Relaxed structures: Pmc21 AlGaN2(100) [wurtzite (11-20)] on I-42d ZnGeP2(100)

2 cells of AlGaN2(100) on 1 of ZnGeP2(100), with [010] along [010]; the film is strained by +5.0% and −0.1% in the plane and −0.9% along its normal. The learned potential PET-MAD placed the film on the substrate, for up to three pairs of terminations. DFT then relaxed up to 6 Å on each side of the interface, with the rest of the substrate held and the rest of the film rigid, and the same atoms of each slab alone.

The interface (24 Al, 24 Ga, 18 Ge, 48 N, 36 P and 18 Zn atoms), relaxed in r2SCAN+rVV10:
168
Lattice="5.4322 0 0 0 10.6814 0 0 0 56" pbc="T T F"
Ge 4.985 7.4 6.633
Zn 5.431 2.688 8.005
P 1.627 1.213 8.185
P 3.853 4.242 8.356
P 4.692 8.706 8.489
P 0.865 7.118 8.567
Zn 0.168 0.053 9.663
Ge 2.648 2.666 9.688
Ge 5.326 5.349 9.828
Zn 2.79 7.998 9.767
P 4.062 1.312 11.028
P 1.331 4.012 11.093
P 1.41 9.368 11.142
P 4.026 6.644 11.233
Zn 5.408 2.644 12.443
Ge 2.75 0.024 12.468
Zn 2.656 5.292 12.519
Ge 0.008 8.023 12.471
P 1.381 1.335 13.837
P 1.335 6.676 13.837
P 4.074 9.346 13.814
P 4.074 4.005 13.86
Zn 0 0 15.195
Ge 2.716 2.67 15.195
Ge 0 5.341 15.195
Zn 2.716 8.011 15.195
P 1.358 4.005 16.53
P 4.051 1.335 16.553
P 4.097 6.676 16.553
P 1.358 9.346 16.576
Ge 2.716 0 17.911
Zn 0 2.67 17.911
Zn 2.716 5.341 17.911
Ge 0 8.011 17.911
P 4.074 9.346 19.246
P 1.381 1.335 19.269
P 4.074 4.005 19.292
P 1.335 6.676 19.269
Zn 0 0 20.627
Ge 2.716 2.67 20.627
Ge 0 5.341 20.627
Zn 2.716 8.011 20.627
P 4.051 1.335 21.985
P 1.358 4.005 21.962
P 4.097 6.676 21.985
P 1.358 9.346 22.008
Ge 2.716 0 23.343
Zn 0 2.67 23.343
Zn 2.716 5.341 23.343
Ge 0 8.011 23.343
P 1.381 1.335 24.701
P 4.074 4.005 24.724
P 1.335 6.676 24.701
P 4.074 9.346 24.678
Ge 2.695 2.685 26.055
Ge 0.024 5.329 26.056
Zn 2.685 8.036 26.059
Zn 0.024 10.66 26.058
P 4.02 1.313 27.35
P 1.385 4.035 27.442
P 4.097 6.679 27.366
P 1.374 9.365 27.482
Zn 5.393 2.584 28.668
Ge 2.751 0.047 28.835
Zn 2.933 5.307 28.821
Ge 5.413 7.976 28.755
P 1.301 1.367 30.066
P 1.44 6.751 30.121
P 3.937 9.175 30.144
P 4.059 3.827 30.285
Ge 0.526 4.815 30.858
Zn 0.475 10.119 30.959
Al 1.758 2.059 32.308
N 1.541 4.051 32.254
Al 3.322 4.806 32.419
Al 1.765 7.47 32.427
N 1.601 9.338 32.385
N 3.376 1.25 32.464
N 3.369 6.612 32.47
Al 3.294 10.13 32.473
N 0.758 1.448 33.844
Ga 4.337 2.045 33.858
N 4.255 4.071 33.888
Ga 0.644 4.776 33.923
N 0.743 6.767 33.884
Ga 4.333 7.401 33.879
N 4.287 9.413 33.904
Ga 0.684 10.107 33.919
Al 1.632 2.066 35.426
N 1.638 4.027 35.42
N 3.392 1.356 35.473
Al 3.401 4.756 35.453
N 3.386 6.697 35.481
Al 1.629 7.415 35.456
N 1.649 9.37 35.459
Al 3.412 10.095 35.463
N 0.744 1.436 36.993
Ga 4.324 2.083 37.002
N 4.291 4.104 37.003
Ga 0.707 4.749 37.005
N 0.74 6.766 37.005
Ga 4.324 7.426 37.008
N 4.299 9.444 37.012
Ga 0.712 10.096 37.011
N 3.384 1.364 38.56
Al 1.617 2.071 38.56
N 1.658 4.02 38.56
Al 3.414 4.752 38.56
N 3.384 6.705 38.56
Al 1.617 7.412 38.56
N 1.658 9.361 38.56
Al 3.414 10.093 38.56
N 0.735 1.422 40.116
Ga 4.319 2.083 40.116
N 4.29 4.108 40.116
Ga 0.711 4.742 40.117
N 0.735 6.763 40.116
Ga 4.319 7.424 40.116
N 4.29 9.448 40.116
Ga 0.711 10.083 40.117
N 3.384 1.364 41.672
Al 1.617 2.071 41.672
N 1.658 4.02 41.672
Al 3.414 4.752 41.672
N 3.384 6.705 41.672
Al 1.617 7.412 41.672
N 1.658 9.361 41.672
Al 3.414 10.093 41.672
N 0.735 1.422 43.228
Ga 4.319 2.083 43.228
N 4.29 4.108 43.228
Ga 0.711 4.742 43.229
N 0.735 6.763 43.228
Ga 4.319 7.424 43.228
N 4.29 9.448 43.228
Ga 0.711 10.083 43.229
N 3.376 1.358 44.781
Al 1.617 2.077 44.778
N 1.652 4.025 44.784
Al 3.411 4.751 44.78
N 3.376 6.699 44.781
Al 1.617 7.417 44.778
N 1.652 9.366 44.784
Al 3.411 10.091 44.78
N 0.747 1.433 46.335
Ga 4.325 2.08 46.314
N 4.279 4.105 46.335
Ga 0.701 4.749 46.314
N 0.747 6.773 46.335
Ga 4.325 7.42 46.314
N 4.279 9.446 46.335
Ga 0.701 10.09 46.314
N 3.379 1.346 47.91
Al 1.638 2.069 47.928
N 1.648 4.016 47.911
Al 3.39 4.739 47.929
N 3.379 6.686 47.91
Al 1.638 7.409 47.928
N 1.648 9.357 47.911
Al 3.39 10.079 47.929
Ga 4.505 2.213 49.22
Ga 0.521 4.883 49.219
Ga 4.505 7.554 49.22
Ga 0.521 10.223 49.219
N 0.712 1.367 49.384
N 4.312 4.038 49.385
N 0.712 6.707 49.384
N 4.312 9.379 49.385

The strained slab of Pmc21 AlGaN2(100) [wurtzite (11-20)] alone (24 Al, 24 Ga and 48 N atoms), relaxed in r2SCAN+rVV10:
96
Lattice="5.4322 0 0 0 10.6814 0 0 0 30.24" pbc="T T F"
N 3.358 1.303 6.605
N 1.679 3.973 6.606
N 3.358 6.644 6.605
N 1.679 9.314 6.606
Al 1.808 2.194 6.803
Al 3.229 4.864 6.803
Al 1.808 7.535 6.803
Al 3.229 10.205 6.803
N 0.734 1.423 8.124
Ga 4.335 2.069 8.075
N 4.302 4.094 8.125
Ga 0.701 4.74 8.076
N 0.734 6.764 8.124
Ga 4.335 7.41 8.075
N 4.302 9.434 8.125
Ga 0.701 10.08 8.076
N 3.387 1.361 9.687
Al 1.622 2.077 9.707
N 1.649 4.03 9.688
Al 3.415 4.748 9.707
N 3.387 6.701 9.687
Al 1.622 7.417 9.707
N 1.649 9.371 9.688
Al 3.415 10.089 9.707
N 0.736 1.428 11.246
Ga 4.321 2.083 11.239
N 4.298 4.102 11.248
Ga 0.715 4.749 11.241
N 0.736 6.769 11.246
Ga 4.321 7.423 11.239
N 4.298 9.443 11.248
Ga 0.715 10.089 11.241
N 3.383 1.365 12.798
Al 1.616 2.072 12.799
N 1.657 4.021 12.799
Al 3.413 4.753 12.799
N 3.383 6.706 12.798
Al 1.616 7.413 12.799
N 1.657 9.362 12.799
Al 3.413 10.094 12.799
N 0.734 1.423 14.355
Ga 4.318 2.084 14.355
N 4.289 4.109 14.355
Ga 0.71 4.743 14.355
N 0.734 6.763 14.355
Ga 4.318 7.425 14.355
N 4.289 9.449 14.355
Ga 0.71 10.084 14.355
N 3.383 1.365 15.91
Al 1.616 2.072 15.911
N 1.657 4.021 15.911
Al 3.413 4.753 15.911
N 3.383 6.706 15.91
Al 1.616 7.413 15.911
N 1.657 9.362 15.911
Al 3.413 10.094 15.911
N 0.734 1.423 17.467
Ga 4.318 2.084 17.467
N 4.289 4.109 17.467
Ga 0.71 4.743 17.467
N 0.734 6.763 17.467
Ga 4.318 7.425 17.467
N 4.289 9.449 17.467
Ga 0.71 10.084 17.467
N 3.375 1.359 19.02
Al 1.616 2.078 19.017
N 1.651 4.026 19.022
Al 3.41 4.752 19.019
N 3.375 6.7 19.02
Al 1.616 7.418 19.017
N 1.651 9.367 19.022
Al 3.41 10.092 19.019
N 0.746 1.433 20.574
Ga 4.324 2.081 20.552
N 4.278 4.106 20.574
Ga 0.7 4.75 20.553
N 0.746 6.774 20.574
Ga 4.324 7.421 20.552
N 4.278 9.447 20.574
Ga 0.7 10.091 20.553
N 3.378 1.347 22.149
N 1.647 4.017 22.149
N 3.378 6.687 22.149
N 1.647 9.357 22.149
Al 1.637 2.07 22.167
Al 3.389 4.74 22.168
Al 1.637 7.41 22.167
Al 3.389 10.08 22.168
Ga 4.504 2.214 23.459
Ga 0.52 4.884 23.458
Ga 4.504 7.554 23.459
Ga 0.52 10.224 23.458
N 0.711 1.367 23.622
N 4.311 4.039 23.624
N 0.711 6.708 23.622
N 4.311 9.38 23.624

The interface (24 Al, 24 Ga, 18 Ge, 48 N, 36 P and 18 Zn atoms), relaxed in r2SCAN+rVV10:
168
Lattice="5.4322 0 0 0 10.6814 0 0 0 56" pbc="T T F"
Ge 4.985 7.4 6.606
Zn 5.431 2.688 7.977
P 1.627 1.213 8.158
P 3.853 4.242 8.328
P 0.865 7.118 8.539
P 4.692 8.706 8.462
Zn 0.168 0.053 9.635
Ge 2.648 2.666 9.66
Zn 2.79 7.998 9.739
Ge 5.326 5.349 9.8
P 4.062 1.312 11.001
P 1.331 4.012 11.066
P 1.41 9.368 11.115
P 4.026 6.644 11.206
Ge 2.75 0.024 12.441
Zn 5.408 2.644 12.415
Ge 0.008 8.023 12.444
Zn 2.656 5.292 12.492
P 1.381 1.335 13.809
P 4.074 4.005 13.832
P 1.335 6.676 13.809
P 4.074 9.346 13.786
Zn 0 0 15.167
Ge 2.716 2.67 15.167
Ge 0 5.341 15.167
Zn 2.716 8.011 15.167
P 4.051 1.335 16.525
P 1.358 4.005 16.502
P 4.097 6.676 16.525
P 1.358 9.346 16.548
Ge 2.716 0 17.883
Zn 0 2.67 17.883
Zn 2.716 5.341 17.883
Ge 0 8.011 17.883
P 1.381 1.335 19.241
P 1.335 6.676 19.241
P 4.074 9.346 19.219
P 4.074 4.005 19.264
Zn 0 0 20.599
Ge 2.716 2.67 20.599
Ge 0 5.341 20.599
Zn 2.716 8.011 20.599
P 1.358 4.005 21.935
P 4.051 1.335 21.957
P 4.097 6.676 21.957
P 1.358 9.346 21.98
Ge 2.716 0 23.316
Zn 0 2.67 23.316
Zn 2.716 5.341 23.316
Ge 0 8.011 23.316
P 1.381 1.335 24.674
P 4.074 4.005 24.696
P 1.335 6.676 24.674
P 4.074 9.346 24.651
Ge 2.695 2.685 26.034
Ge 0.021 5.33 26.029
Zn 2.683 8.039 26.033
Zn 0.017 10.666 26.035
P 4.02 1.32 27.338
P 4.103 6.685 27.333
P 1.386 4.041 27.418
P 1.374 9.374 27.45
Zn 5.396 2.598 28.655
Ge 5.414 7.985 28.724
Ge 2.753 0.035 28.82
Zn 2.933 5.321 28.791
P 1.255 1.315 30.047
P 1.436 6.744 30.089
P 3.893 9.122 30.115
P 4.032 3.835 30.249
Ge 0.484 4.837 30.857
Zn 0.409 10.091 30.97
Ga 1.722 2.026 32.262
N 1.463 4.093 32.278
Ga 3.338 4.793 32.411
Ga 1.745 7.452 32.401
N 1.539 9.374 32.415
N 3.443 1.307 32.483
N 3.443 6.656 32.487
Ga 3.305 10.138 32.485
N 0.687 1.345 33.838
Al 4.354 2.033 33.878
N 4.332 3.985 33.88
Al 0.639 4.743 33.916
N 0.676 6.668 33.874
Al 4.353 7.377 33.894
N 4.362 9.324 33.897
Al 0.673 10.077 33.928
Ga 1.632 2.051 35.418
N 1.572 4.083 35.423
Ga 1.627 7.401 35.448
N 3.482 1.415 35.478
Ga 3.421 4.748 35.456
N 3.473 6.757 35.485
N 1.582 9.429 35.462
Ga 3.43 10.086 35.469
N 0.685 1.35 36.993
Al 4.354 2.064 37.011
N 4.379 4.014 36.999
Al 0.708 4.734 37.002
N 0.681 6.682 37.003
Al 4.353 7.404 37.016
N 4.386 9.353 37.008
Al 0.71 10.082 37.013
N 3.47 1.413 38.56
Ga 1.622 2.074 38.561
N 1.593 4.099 38.561
Ga 3.446 4.733 38.561
N 3.47 6.753 38.56
Ga 1.622 7.415 38.561
N 1.593 9.439 38.561
Ga 3.446 10.074 38.561
N 0.686 1.355 40.116
Al 4.352 2.062 40.117
N 4.393 4.011 40.117
Al 0.717 4.743 40.117
N 0.686 6.696 40.116
Al 4.352 7.403 40.117
N 4.393 9.352 40.117
Al 0.717 10.084 40.117
N 3.47 1.413 41.672
Ga 1.622 2.074 41.673
N 1.593 4.099 41.673
Ga 3.446 4.733 41.673
N 3.47 6.753 41.672
Ga 1.622 7.415 41.673
N 1.593 9.439 41.673
Ga 3.446 10.074 41.673
N 0.686 1.355 43.228
Al 4.352 2.062 43.229
N 4.393 4.011 43.229
Al 0.717 4.743 43.229
N 0.686 6.696 43.228
Al 4.352 7.403 43.229
N 4.393 9.352 43.229
Al 0.717 10.084 43.229
N 3.472 1.417 44.78
Ga 1.625 2.072 44.784
N 1.6 4.091 44.78
Ga 3.448 4.738 44.782
N 3.472 6.758 44.78
Ga 1.625 7.412 44.784
N 1.6 9.432 44.78
Ga 3.448 10.079 44.782
N 0.689 1.353 46.338
Al 4.358 2.07 46.314
N 4.382 4.022 46.338
Al 0.716 4.741 46.315
N 0.689 6.693 46.338
Al 4.358 7.411 46.314
N 4.382 9.363 46.338
Al 0.716 10.082 46.315
N 3.464 1.414 47.899
Ga 1.637 2.061 47.948
N 1.607 4.083 47.9
Ga 3.434 4.733 47.947
N 3.464 6.755 47.899
Ga 1.637 7.401 47.948
N 1.607 9.424 47.9
Ga 3.434 10.073 47.947
Al 4.54 2.186 49.212
Al 0.53 4.856 49.212
Al 4.54 7.527 49.212
Al 0.53 10.197 49.212
N 0.656 1.293 49.412
N 4.413 3.965 49.412
N 0.656 6.634 49.412
N 4.413 9.305 49.412

The strained slab of Pmc21 AlGaN2(100) [wurtzite (11-20)] alone (24 Al, 24 Ga and 48 N atoms), relaxed in r2SCAN+rVV10:
96
Lattice="5.4322 0 0 0 10.6814 0 0 0 30.24" pbc="T T F"
N 3.432 1.354 6.613
N 1.616 4.025 6.613
N 3.432 6.695 6.613
N 1.616 9.365 6.613
Ga 1.791 2.197 6.77
Ga 3.257 4.867 6.77
Ga 1.791 7.537 6.771
Ga 3.257 10.207 6.77
N 0.668 1.329 8.088
Al 4.358 2.053 8.065
N 4.38 3.999 8.088
Al 0.69 4.724 8.065
N 0.668 6.67 8.088
Al 4.358 7.394 8.065
N 4.38 9.34 8.088
Al 0.69 10.065 8.065
N 3.471 1.423 9.668
Ga 1.617 2.07 9.677
N 1.577 4.094 9.668
Ga 3.43 4.739 9.677
N 3.471 6.763 9.668
Ga 1.617 7.41 9.677
N 1.576 9.435 9.668
Ga 3.43 10.08 9.677
N 0.67 1.347 11.22
Al 4.342 2.064 11.217
N 4.378 4.013 11.219
Al 0.705 4.739 11.215
N 0.671 6.687 11.22
Al 4.342 7.405 11.217
N 4.378 9.354 11.219
Al 0.705 10.079 11.215
N 3.461 1.415 12.773
Ga 1.613 2.076 12.773
N 1.584 4.101 12.773
Ga 3.436 4.736 12.773
N 3.461 6.756 12.773
Ga 1.613 7.417 12.773
N 1.584 9.441 12.773
Ga 3.436 10.076 12.773
N 0.677 1.357 14.328
Al 4.343 2.064 14.329
N 4.383 4.013 14.329
Al 0.708 4.745 14.329
N 0.677 6.698 14.328
Al 4.343 7.405 14.329
N 4.383 9.354 14.329
Al 0.708 10.086 14.329
N 3.461 1.415 15.885
Ga 1.613 2.076 15.885
N 1.584 4.101 15.885
Ga 3.436 4.736 15.885
N 3.461 6.756 15.885
Ga 1.613 7.417 15.885
N 1.584 9.441 15.885
Ga 3.436 10.076 15.885
N 0.677 1.357 17.44
Al 4.343 2.064 17.441
N 4.383 4.013 17.441
Al 0.708 4.745 17.441
N 0.677 6.698 17.44
Al 4.343 7.405 17.441
N 4.383 9.354 17.441
Al 0.708 10.086 17.441
N 3.463 1.419 18.992
Ga 1.616 2.074 18.996
N 1.591 4.093 18.992
Ga 3.439 4.74 18.994
N 3.463 6.76 18.992
Ga 1.616 7.415 18.996
N 1.591 9.434 18.992
Ga 3.439 10.081 18.994
Al 4.349 2.072 20.526
Al 0.707 4.743 20.527
Al 4.349 7.413 20.526
Al 0.707 10.084 20.527
N 0.68 1.355 20.55
N 4.373 4.024 20.55
N 0.68 6.695 20.55
N 4.373 9.365 20.55
N 3.455 1.416 22.111
N 1.598 4.086 22.112
N 3.455 6.757 22.111
N 1.598 9.426 22.112
Ga 1.628 2.063 22.16
Ga 3.425 4.735 22.159
Ga 1.628 7.404 22.16
Ga 3.425 10.075 22.159
Al 4.531 2.188 23.424
Al 0.521 4.858 23.425
Al 4.531 7.529 23.424
Al 0.521 10.199 23.425
N 0.647 1.295 23.624
N 4.404 3.967 23.624
N 0.647 6.636 23.624
N 4.404 9.307 23.624

The interface (24 Al, 24 Ga, 18 Ge, 48 N, 36 P and 18 Zn atoms), relaxed in r2SCAN+rVV10:
168
Lattice="5.4322 0 0 0 10.6814 0 0 0 56" pbc="T T F"
P 0.943 2.16 6.826
P 4.784 3.75 6.919
Ge 2.767 2.897 8.24
Ge 0.439 5.463 8.287
Zn 0.286 0.52 8.355
Zn 2.168 7.295 8.549
P 3.925 1.32 9.546
P 4.154 6.573 9.527
P 1.314 9.345 9.467
P 1.47 4.04 9.797
Zn 5.408 2.621 10.915
Ge 5.351 8.049 10.869
Ge 2.682 10.638 10.918
Zn 2.788 5.4 11.066
P 1.363 1.303 12.296
P 4.106 3.991 12.342
P 1.297 6.748 12.29
P 4.054 9.352 12.269
Zn 0 0 13.655
Ge 2.716 2.67 13.655
Ge 0 5.341 13.655
Zn 2.716 8.011 13.655
P 4.051 1.335 15.013
P 1.358 4.005 14.991
P 4.097 6.676 15.013
P 1.358 9.346 15.036
Ge 2.716 0 16.371
Zn 0 2.67 16.371
Zn 2.716 5.341 16.371
Ge 0 8.011 16.371
P 1.381 1.335 17.729
P 1.335 6.676 17.729
P 4.074 9.346 17.707
P 4.074 4.005 17.752
Zn 0 0 19.087
Ge 2.716 2.67 19.087
Ge 0 5.341 19.087
Zn 2.716 8.011 19.087
P 4.051 1.335 20.446
P 1.358 4.005 20.423
P 4.097 6.676 20.446
P 1.358 9.346 20.468
Ge 2.716 0 21.804
Zn 0 2.67 21.804
Zn 2.716 5.341 21.804
Ge 0 8.011 21.804
P 4.074 9.346 23.139
P 1.381 1.335 23.162
P 4.074 4.005 23.184
P 1.335 6.676 23.162
Zn 0 0 24.52
Ge 2.716 2.67 24.52
Ge 0 5.341 24.52
Zn 2.716 8.011 24.52
P 1.383 4.047 25.828
P 4.03 1.289 25.854
P 4.194 6.782 25.913
P 1.412 9.349 25.944
Zn 0.031 2.618 27.073
Zn 2.645 5.532 27.145
Ge 2.781 10.634 27.312
Ge 0.168 8.028 27.386
P 4.047 4.047 28.22
P 1.287 1.279 28.497
P 1.368 6.635 28.811
P 4.234 9.367 28.782
Ge 2.633 2.856 29.488
Ge 4.602 5.389 30.009
Zn 3.224 7.62 30.002
Zn 0.263 0.027 30.212
P 0.856 3.962 30.877
P 3.756 1.425 30.985
Ga 3.371 4.382 32.037
Ga 1.384 7.036 32.12
N 3.037 7.978 32.054
Ga 2.935 9.999 32.057
N 1.087 10.594 32.07
Ga 1.112 1.886 32.201
N 1.412 5.023 32.179
N 3.078 2.342 32.351
N 0.325 7.849 33.538
Al 3.983 7.187 33.554
Al 0.303 9.824 33.585
Al 0.378 4.464 33.734
N 4.084 5.234 33.673
N 3.984 10.515 33.693
Al 3.994 1.747 33.838
N 0.272 2.547 33.802
Ga 3.109 4.488 35.217
N 1.264 5.138 35.243
Ga 1.262 7.145 35.191
N 3.118 7.775 35.176
Ga 3.058 9.781 35.221
N 1.206 10.434 35.19
Ga 1.268 1.774 35.277
N 3.089 2.463 35.306
N 0.321 7.859 36.748
Al 3.993 1.8 36.818
N 0.314 2.521 36.806
Al 0.361 4.472 36.788
N 4.037 5.198 36.783
Al 3.987 7.141 36.759
Al 0.346 9.809 36.766
N 4.015 10.528 36.775
Ga 1.261 1.791 38.335
N 3.109 2.453 38.335
Ga 3.085 4.473 38.336
N 1.232 5.107 38.336
Ga 1.261 7.132 38.335
N 3.109 7.793 38.335
Ga 3.085 9.813 38.336
N 1.232 10.448 38.336
Al 3.991 1.803 39.891
N 0.326 2.51 39.891
Al 0.356 4.463 39.892
N 4.032 5.195 39.892
Al 3.991 7.144 39.891
N 0.326 7.851 39.891
Al 0.356 9.804 39.892
N 4.032 10.536 39.892
Ga 1.261 1.791 41.447
N 3.109 2.453 41.447
Ga 3.085 4.473 41.448
N 1.232 5.107 41.448
Ga 1.261 7.132 41.447
N 3.109 7.793 41.447
Ga 3.085 9.813 41.448
N 1.232 10.448 41.448
Al 3.991 1.803 43.004
N 0.326 2.51 43.003
Al 0.356 4.463 43.004
N 4.032 5.195 43.004
Al 3.991 7.144 43.004
N 0.326 7.851 43.003
Al 0.356 9.804 43.004
N 4.032 10.536 43.004
Ga 1.264 1.794 44.559
N 3.111 2.449 44.555
Ga 3.087 4.468 44.557
N 1.239 5.115 44.555
Ga 1.264 7.134 44.559
N 3.111 7.789 44.555
Ga 3.087 9.809 44.557
N 1.239 10.456 44.555
Al 3.997 1.795 46.089
N 0.329 2.513 46.113
Al 0.355 4.465 46.09
N 4.021 5.184 46.113
Al 3.997 7.136 46.089
N 0.329 7.853 46.113
Al 0.355 9.806 46.09
N 4.021 10.524 46.113
Ga 1.276 1.805 47.723
N 3.103 2.451 47.674
Ga 3.074 4.473 47.721
N 1.246 5.122 47.675
Ga 1.276 7.145 47.723
N 3.103 7.792 47.674
Ga 3.074 9.814 47.721
N 1.246 10.463 47.675
Al 4.179 1.679 48.987
Al 0.169 4.35 48.987
Al 4.179 7.02 48.987
Al 0.169 9.691 48.987
N 0.295 2.572 49.187
N 4.053 5.242 49.187
N 0.295 7.913 49.187
N 4.053 10.582 49.187
